Relaxed structures from a DFT study of these cases:
- Mg on Al's site in NiAl (Pm-3m)
- Mg on Ni's site in NiAl (Pm-3m)

They can include metastable forms and reference structures, such as a clean host or a free molecule. Learned potentials proposed many of the starting structures, and made any amorphous part.

A periodic cell (Al108MgNi107), relaxed in r2SCAN:
216
Lattice="8.5921 8.5921 8.5921 -8.5921 8.5921 -8.5921 -8.5921 -8.5921 8.5921" pbc="T T T"
Al -7.085 7.085 -7.085
Ni -8.592 5.713 -5.713
Ni -5.698 5.698 -5.698
Ni -5.713 8.592 -5.713
Al -10.024 4.289 -4.289
Al -7.161 4.289 -4.289
Al -4.296 4.296 -4.296
Al -7.16 7.16 -4.289
Al -4.289 7.161 -4.289
Al -4.289 10.024 -4.289
Ni -11.454 2.862 -2.862
Ni -8.592 2.859 -2.859
Ni -5.73 2.862 -2.862
Ni -2.894 2.894 -2.894
Ni -8.592 5.728 -2.866
Ni -5.73 5.73 -2.862
Ni -2.862 5.73 -2.862
Ni -5.728 8.592 -2.866
Ni -2.859 8.592 -2.859
Ni -2.862 11.454 -2.862
Al -1.507 1.507 -1.507
Al -12.881 1.433 -1.433
Al -10.024 1.431 -1.431
Al -7.16 1.431 -1.431
Al -4.303 1.433 -1.433
Al -10.023 4.296 -1.431
Al -7.161 4.296 -1.431
Al -4.303 4.303 -1.431
Al -1.433 4.303 -1.433
Al -7.162 7.162 -1.432
Al -4.296 7.162 -1.431
Al -1.431 7.16 -1.431
Al -4.296 10.023 -1.431
Al -1.431 10.024 -1.431
Al -1.433 12.881 -1.433
Ni -14.354 0 0
Ni -11.463 0 0
Ni -8.592 0 0
Ni -5.721 0 0
Ni -2.831 0 0
Mg 0 0 0
Ni 0 2.831 0
Ni -11.458 2.864 0
Ni -8.592 2.863 0
Ni -5.726 2.864 0
Ni -2.879 2.879 0
Ni -8.592 5.729 0
Ni -5.733 5.733 0
Ni -2.864 5.726 0
Ni 0 5.721 0
Ni -5.729 8.592 0
Ni -2.863 8.592 0
Ni 0 8.592 0
Ni -2.864 11.458 0
Ni 0 11.463 0
Ni 0 14.354 0
Al -12.881 -1.433 1.433
Al -10.024 -1.431 1.431
Al -7.16 -1.431 1.431
Al -4.303 -1.433 1.433
Al -12.881 1.433 1.433
Al -10.024 1.431 1.431
Al -7.16 1.431 1.431
Al -4.303 1.433 1.433
Al -10.023 4.296 1.431
Al -7.162 4.296 1.431
Al -4.303 4.303 1.431
Al -1.433 4.303 1.433
Al 1.433 4.303 1.433
Al -7.162 7.162 1.432
Al -4.296 7.162 1.431
Al -1.431 7.16 1.431
Al 1.431 7.16 1.431
Al -4.296 10.023 1.431
Al -1.431 10.024 1.431
Al 1.431 10.024 1.431
Al -1.433 12.881 1.433
Al 1.433 12.881 1.433
Al -1.507 -1.507 1.507
Al -1.507 1.507 1.507
Al 1.507 1.507 1.507
Ni 0 0 2.831
Ni -11.454 -2.862 2.862
Ni -8.592 -2.859 2.859
Ni -5.73 -2.862 2.862
Ni -2.894 -2.894 2.894
Ni -11.458 0 2.864
Ni -8.592 0 2.863
Ni -5.726 0 2.864
Ni -2.879 0 2.879
Ni -11.454 2.862 2.862
Ni -8.592 2.859 2.859
Ni -5.73 2.862 2.862
Ni -2.894 2.894 2.894
Ni 0 2.879 2.879
Ni 2.894 2.894 2.894
Ni -8.592 5.728 2.866
Ni -5.73 5.73 2.862
Ni -2.862 5.73 2.862
Ni 0 5.726 2.864
Ni 2.862 5.73 2.862
Ni -5.728 8.592 2.866
Ni -2.859 8.592 2.859
Ni 0 8.592 2.863
Ni 2.859 8.592 2.859
Ni -2.862 11.454 2.862
Ni 0 11.458 2.864
Ni 2.862 11.454 2.862
Al -10.024 -4.289 4.289
Al -7.161 -4.289 4.289
Al -4.296 -4.296 4.296
Al -10.023 -1.431 4.296
Al -7.162 -1.431 4.296
Al -4.303 -1.431 4.303
Al -1.433 -1.433 4.303
Al -10.023 1.431 4.296
Al -7.162 1.431 4.296
Al -4.303 1.431 4.303
Al -1.433 1.433 4.303
Al 1.433 1.433 4.303
Al -10.024 4.289 4.289
Al -7.161 4.289 4.289
Al -4.296 4.296 4.296
Al -1.431 4.303 4.303
Al 1.431 4.303 4.303
Al 4.296 4.296 4.296
Al -7.16 7.16 4.289
Al -4.289 7.161 4.289
Al -1.431 7.162 4.296
Al 1.431 7.162 4.296
Al 4.289 7.161 4.289
Al -4.289 10.024 4.289
Al -1.431 10.023 4.296
Al 1.431 10.023 4.296
Al 4.289 10.024 4.289
Ni -8.592 -5.713 5.713
Ni -5.698 -5.698 5.698
Ni -8.592 -2.866 5.728
Ni -5.73 -2.862 5.73
Ni -2.862 -2.862 5.73
Ni -8.592 0 5.729
Ni -5.733 0 5.733
Ni -2.864 0 5.726
Ni 0 0 5.721
Ni -8.592 2.866 5.728
Ni -5.73 2.862 5.73
Ni -2.862 2.862 5.73
Ni 0 2.864 5.726
Ni 2.862 2.862 5.73
Ni -8.592 5.713 5.713
Ni -5.698 5.698 5.698
Ni -2.862 5.73 5.73
Ni 0 5.733 5.733
Ni 2.862 5.73 5.73
Ni 5.698 5.698 5.698
Ni -5.713 8.592 5.713
Ni -2.866 8.592 5.728
Ni 0 8.592 5.729
Ni 2.866 8.592 5.728
Ni 5.713 8.592 5.713
Al -7.085 -7.085 7.085
Al -7.085 7.085 7.085
Al 7.085 7.085 7.085
Al -7.16 -4.289 7.16
Al -4.289 -4.289 7.161
Al -7.162 -1.432 7.162
Al -4.296 -1.431 7.162
Al -1.431 -1.431 7.16
Al -7.162 1.432 7.162
Al -4.296 1.431 7.162
Al -1.431 1.431 7.16
Al 1.431 1.431 7.16
Al -7.16 4.289 7.16
Al -4.289 4.289 7.161
Al -1.431 4.296 7.162
Al 1.431 4.296 7.162
Al 4.289 4.289 7.161
Al -4.289 7.16 7.16
Al -1.432 7.162 7.162
Al 1.432 7.162 7.162
Al 4.289 7.16 7.16
Ni -5.713 -5.713 8.592
Ni -5.728 -2.866 8.592
Ni -2.859 -2.859 8.592
Ni -5.729 0 8.592
Ni -2.863 0 8.592
Ni 0 0 8.592
Ni -5.728 2.866 8.592
Ni -2.859 2.859 8.592
Ni 0 2.863 8.592
Ni 2.859 2.859 8.592
Ni -5.713 5.713 8.592
Ni -2.866 5.728 8.592
Ni 0 5.729 8.592
Ni 2.866 5.728 8.592
Ni 5.713 5.713 8.592
Al -4.289 -4.289 10.024
Al -4.296 -1.431 10.023
Al -1.431 -1.431 10.024
Al -4.296 1.431 10.023
Al -1.431 1.431 10.024
Al 1.431 1.431 10.024
Al -4.289 4.289 10.024
Al -1.431 4.296 10.023
Al 1.431 4.296 10.023
Al 4.289 4.289 10.024
Ni -2.862 -2.862 11.454
Ni -2.864 0 11.458
Ni 0 0 11.463
Ni -2.862 2.862 11.454
Ni 0 2.864 11.458
Ni 2.862 2.862 11.454
Al -1.433 -1.433 12.881
Al -1.433 1.433 12.881
Al 1.433 1.433 12.881
Ni 0 0 14.354

A periodic cell (Al107MgNi108), relaxed in r2SCAN:
216
Lattice="8.5921 8.5921 8.5921 -8.5921 8.5921 -8.5921 -8.5921 -8.5921 8.5921" pbc="T T T"
Al -7.16 7.164 -7.16
Ni -8.594 5.726 -5.726
Ni -5.726 5.726 -5.726
Ni -5.689 8.553 -5.689
Al -10.024 4.295 -4.296
Al -7.16 4.296 -4.295
Al -4.296 4.295 -4.296
Al -7.16 7.157 -4.293
Al -4.286 7.15 -4.286
Al -4.293 10.024 -4.293
Ni -8.592 2.863 -2.864
Ni -5.729 2.863 -2.864
Ni -8.591 5.724 -2.86
Ni -5.729 5.724 -2.86
Ni -2.864 5.728 -2.864
Ni -5.726 8.59 -2.862
Ni -2.86 8.593 -2.86
Ni -2.86 11.455 -2.86
Al -10.024 1.432 -1.433
Al -7.16 1.432 -1.431
Al -4.297 1.432 -1.433
Al -10.023 4.296 -1.432
Al -7.16 4.293 -1.429
Al -4.298 4.296 -1.432
Al -1.442 4.306 -1.442
Al -7.16 7.159 -1.432
Al -4.296 7.16 -1.431
Al -1.432 7.162 -1.432
Al -4.295 10.024 -1.432
Al -1.429 10.024 -1.429
Al -1.432 12.887 -1.432
Ni -8.596 0.001 0.001
Ni -5.724 0.001 0.001
Ni -11.454 2.866 -0.002
Ni -8.596 2.863 0.001
Ni -5.724 2.863 0.001
Ni -2.866 2.866 -0.002
Ni -0.039 2.903 -0.039
Ni -8.592 5.728 0.001
Ni -5.729 5.728 0.001
Ni -2.868 5.732 0.001
Ni -0.002 5.73 -0.002
Ni -5.729 8.593 -0.004
Ni -2.864 8.593 0.001
Ni 0.001 8.588 0.001
Ni -2.864 11.456 0.001
Ni 0.001 11.46 0.001
Ni -0.002 14.318 -0.002
Al -10.024 -1.433 1.432
Al -7.16 -1.431 1.432
Al -4.297 -1.433 1.432
Al -12.892 1.432 1.432
Al -10.029 1.432 1.432
Al -7.16 1.432 1.432
Al -4.292 1.432 1.432
Al -1.428 1.432 1.432
Mg 1.432 1.432 1.432
Al -10.024 4.297 1.432
Al -7.16 4.295 1.432
Al -4.297 4.297 1.432
Al -1.435 4.299 1.432
Al 1.432 4.292 1.432
Al -7.16 7.162 1.432
Al -4.299 7.163 1.432
Al -1.433 7.161 1.432
Al 1.432 7.156 1.432
Al -4.298 10.024 1.432
Al -1.431 10.024 1.432
Al 1.432 10.024 1.432
Al -1.433 12.888 1.432
Al 1.432 12.893 1.432
Ni -8.592 -2.864 2.863
Ni -5.729 -2.864 2.863
Ni -11.454 -0.002 2.866
Ni -8.596 0.001 2.863
Ni -5.724 0.001 2.863
Ni -2.866 -0.002 2.866
Ni -0.039 -0.039 2.903
Ni -11.454 2.866 2.866
Ni -8.596 2.863 2.863
Ni -5.724 2.863 2.863
Ni -2.866 2.866 2.866
Ni -0.039 2.903 2.903
Ni 2.903 2.903 2.903
Ni -8.592 5.728 2.863
Ni -5.729 5.728 2.863
Ni -2.868 5.732 2.863
Ni -0.002 5.73 2.866
Ni 2.866 5.73 2.866
Ni -5.729 8.593 2.868
Ni -2.864 8.593 2.863
Ni 0.001 8.588 2.863
Ni 2.863 8.588 2.863
Ni -2.864 11.456 2.863
Ni 0.001 11.46 2.863
Ni 2.863 11.46 2.863
Al -10.024 -4.296 4.295
Al -7.16 -4.295 4.296
Al -4.296 -4.296 4.295
Al -10.023 -1.432 4.296
Al -7.16 -1.429 4.293
Al -4.298 -1.432 4.296
Al -1.442 -1.442 4.306
Al -10.024 1.432 4.297
Al -7.16 1.432 4.295
Al -4.297 1.432 4.297
Al -1.435 1.432 4.299
Al 1.432 1.432 4.292
Al -10.023 4.296 4.296
Al -7.16 4.293 4.293
Al -4.298 4.296 4.296
Al -1.442 4.306 4.306
Al 1.432 4.299 4.299
Al 4.306 4.306 4.306
Al -7.16 7.159 4.296
Al -4.296 7.16 4.295
Al -1.432 7.162 4.296
Al 1.432 7.161 4.297
Al 4.296 7.162 4.296
Al -4.295 10.024 4.296
Al -1.429 10.024 4.293
Al 1.432 10.024 4.295
Al 4.293 10.024 4.293
Ni -8.594 -5.726 5.726
Ni -5.726 -5.726 5.726
Ni -8.591 -2.86 5.724
Ni -5.729 -2.86 5.724
Ni -2.864 -2.864 5.728
Ni -8.592 0.001 5.728
Ni -5.729 0.001 5.728
Ni -2.868 0.001 5.732
Ni -0.002 -0.002 5.73
Ni -8.592 2.863 5.728
Ni -5.729 2.863 5.728
Ni -2.868 2.863 5.732
Ni -0.002 2.866 5.73
Ni 2.866 2.866 5.73
Ni -8.591 5.724 5.724
Ni -5.729 5.724 5.724
Ni -2.864 5.728 5.728
Ni 0.001 5.732 5.732
Ni 2.863 5.732 5.732
Ni 5.728 5.728 5.728
Ni -5.726 8.59 5.726
Ni -2.86 8.593 5.724
Ni 0.001 8.593 5.728
Ni 2.863 8.593 5.728
Ni 5.724 8.593 5.724
Ni -2.86 11.455 5.724
Ni 5.724 11.455 5.724
Al -7.16 -7.16 7.164
Al -7.16 -4.293 7.157
Al -4.286 -4.286 7.15
Al -7.16 -1.432 7.159
Al -4.296 -1.431 7.16
Al -1.432 -1.432 7.162
Al -7.16 1.432 7.162
Al -4.299 1.432 7.163
Al -1.433 1.432 7.161
Al 1.432 1.432 7.156
Al -7.16 4.296 7.159
Al -4.296 4.295 7.16
Al -1.432 4.296 7.162
Al 1.432 4.297 7.161
Al 4.296 4.296 7.162
Al -7.16 7.157 7.157
Al -4.286 7.15 7.15
Al -1.431 7.16 7.16
Al 1.432 7.163 7.163
Al 4.295 7.16 7.16
Al 7.15 7.15 7.15
Al -4.293 10.024 7.157
Al 7.157 10.024 7.157
Ni -5.689 -5.689 8.553
Ni -5.726 -2.862 8.59
Ni -2.86 -2.86 8.593
Ni -5.729 -0.004 8.593
Ni -2.864 0.001 8.593
Ni 0.001 0.001 8.588
Ni -5.729 2.868 8.593
Ni -2.864 2.863 8.593
Ni 0.001 2.863 8.588
Ni 2.863 2.863 8.588
Ni -5.726 5.726 8.59
Ni -2.86 5.724 8.593
Ni 0.001 5.728 8.593
Ni 2.863 5.728 8.593
Ni 5.724 5.724 8.593
Ni -5.689 8.553 8.553
Ni -2.862 8.59 8.59
Ni 5.726 8.59 8.59
Ni 8.553 8.553 8.553
Al -4.293 -4.293 10.024
Al -4.295 -1.432 10.024
Al -1.429 -1.429 10.024
Al -4.298 1.432 10.024
Al -1.431 1.432 10.024
Al 1.432 1.432 10.024
Al -4.295 4.296 10.024
Al -1.429 4.293 10.024
Al 1.432 4.295 10.024
Al 4.293 4.293 10.024
Al -4.293 7.157 10.024
Al 7.157 7.157 10.024
Ni -2.86 -2.86 11.455
Ni -2.864 0.001 11.456
Ni 0.001 0.001 11.46
Ni -2.864 2.863 11.456
Ni 0.001 2.863 11.46
Ni 2.863 2.863 11.46
Ni -2.86 5.724 11.455
Ni 5.724 5.724 11.455
Al -1.432 -1.432 12.887
Al -1.433 1.432 12.888
Al 1.432 1.432 12.893
Ni -0.002 -0.002 14.318
